Relaxed structures: GaAs0.0625Sb0.9375/Al0.8125Ga0.1875As0.4375Sb0.5625 on GaSb(001)

Each layer is strained to the substrate's lattice, and an alloy is one quasirandom cell.

Bulk Al0.8125Ga0.1875As0.4375Sb0.5625, strained in its (001) plane (13 Al, 7 As, 3 Ga and 9 Sb atoms), relaxed in r2SCAN+rVV10:
32
Lattice="8.6394 0 0 0 8.6394 0 0 0 11.5211" pbc="T T T"
Al 0.109 4.326 0.628
Al 0.016 8.632 0.723
Al 4.184 4.334 0.803
Al 4.317 8.623 0.901
As 2.093 4.34 2.137
Sb 6.516 4.338 2.126
As 2.114 8.624 2.124
As 6.533 8.614 2.112
Al 2.128 2.154 3.408
Al 6.499 2.029 3.508
Al 2.05 6.494 3.482
Ga 6.585 6.588 3.582
Sb 0.03 2.132 5.002
Sb 4.282 2.121 4.988
As 0.039 6.528 4.963
Sb 4.295 6.518 4.978
Al 0.008 4.449 6.336
Al 4.326 4.329 6.483
Al 0.112 8.532 6.454
Al 4.19 8.629 6.597
Sb 6.527 8.62 7.946
Sb 2.108 4.34 7.951
Sb 6.545 4.345 7.956
As 2.093 8.614 7.955
Al 2.031 2.038 9.372
Ga 2.063 6.581 9.398
Al 6.622 2.155 9.483
Ga 6.59 6.49 9.497
Sb 4.292 2.126 10.845
Sb 4.293 6.512 10.849
As 0.044 2.126 10.879
As 0.04 6.51 10.872

A superlattice of the two layers (20 Al, 13 As, 28 Ga and 35 Sb atoms), relaxed in r2SCAN:
96
Lattice="8.6394 0 0 0 8.6394 0 0 0 35.4614" pbc="T T T"
Ga 4.322 4.324 0.722
Ga 0.007 4.431 0.684
Ga 0.115 8.543 0.802
Ga 4.197 8.628 0.848
Sb 2.155 4.342 2.229
Sb 6.492 4.344 2.228
Sb 6.486 8.616 2.236
As 2.146 8.612 2.279
Ga 2.137 2.072 3.67
Ga 6.503 2.156 3.73
Ga 2.166 6.563 3.711
Ga 6.473 6.484 3.778
Sb 4.309 2.148 5.221
Sb 0.012 2.147 5.26
Sb 0.013 6.491 5.266
Sb 4.306 6.492 5.275
Ga 0 0 6.799
Ga 4.32 0.012 6.79
Ga 0.01 4.319 6.785
Ga 4.309 4.308 6.777
Sb 2.162 0.005 8.32
Sb 6.478 0.005 8.321
Sb 2.161 4.316 8.32
Sb 6.478 4.317 8.327
Ga 2.159 2.162 9.848
Ga 2.161 6.48 9.843
Ga 6.48 2.145 9.869
Ga 6.478 6.497 9.866
Sb 0.014 2.149 11.39
Sb 4.305 2.148 11.387
Sb 0.014 6.494 11.392
Sb 4.305 6.494 11.388
Ga 0.003 4.318 12.895
Ga 4.316 4.32 12.887
Ga 0.086 0.006 12.958
Ga 4.232 0.003 12.951
As 2.163 0.008 14.364
Sb 6.474 0.007 14.414
Sb 2.163 4.317 14.41
Sb 6.475 4.317 14.417
Ga 2.17 2.038 15.833
Ga 2.158 6.606 15.805
Ga 6.478 6.486 15.931
Ga 6.466 2.158 15.952
Sb 0.036 2.124 17.41
Sb 0.039 6.52 17.397
Sb 4.277 6.52 17.395
Sb 4.28 2.127 17.453
Al 0.127 4.327 18.893
Al 4.181 4.353 18.919
Al 0.008 8.636 19.003
Al 4.312 8.611 19.025
Sb 6.486 4.34 20.321
As 2.148 8.622 20.339
As 6.492 8.609 20.329
As 2.142 4.345 20.35
Al 2.16 2.155 21.624
Al 6.472 2.033 21.715
Al 2.077 6.496 21.706
Ga 6.561 6.581 21.801
Sb 0.028 2.134 23.184
Sb 4.285 2.121 23.232
As 0.039 6.527 23.163
Sb 4.295 6.515 23.227
Al 0.008 4.445 24.544
Al 4.325 4.326 24.725
Al 0.108 8.537 24.659
Al 4.187 8.63 24.834
Sb 2.099 4.335 26.175
Sb 6.553 4.342 26.182
As 2.083 8.615 26.179
Sb 6.53 8.622 26.172
Al 2.028 2.038 27.604
Ga 2.058 6.578 27.626
Al 6.625 2.153 27.713
Ga 6.594 6.49 27.724
As 0.043 2.124 29.11
Sb 4.293 2.126 29.081
As 0.039 6.508 29.105
Sb 4.293 6.509 29.083
Al 0.105 4.323 30.386
Al 0.015 8.63 30.477
Al 4.183 4.332 30.568
Al 4.316 8.622 30.66
As 2.085 4.339 31.897
Sb 6.521 4.334 31.897
As 2.106 8.622 31.885
As 6.54 8.61 31.875
Al 2.119 2.151 33.168
Al 6.512 2.021 33.274
Al 2.037 6.494 33.251
Ga 6.609 6.587 33.358
Sb 4.281 2.117 34.722
Sb 4.297 6.516 34.716
Sb 0.034 2.129 34.788
As 0.044 6.523 34.761
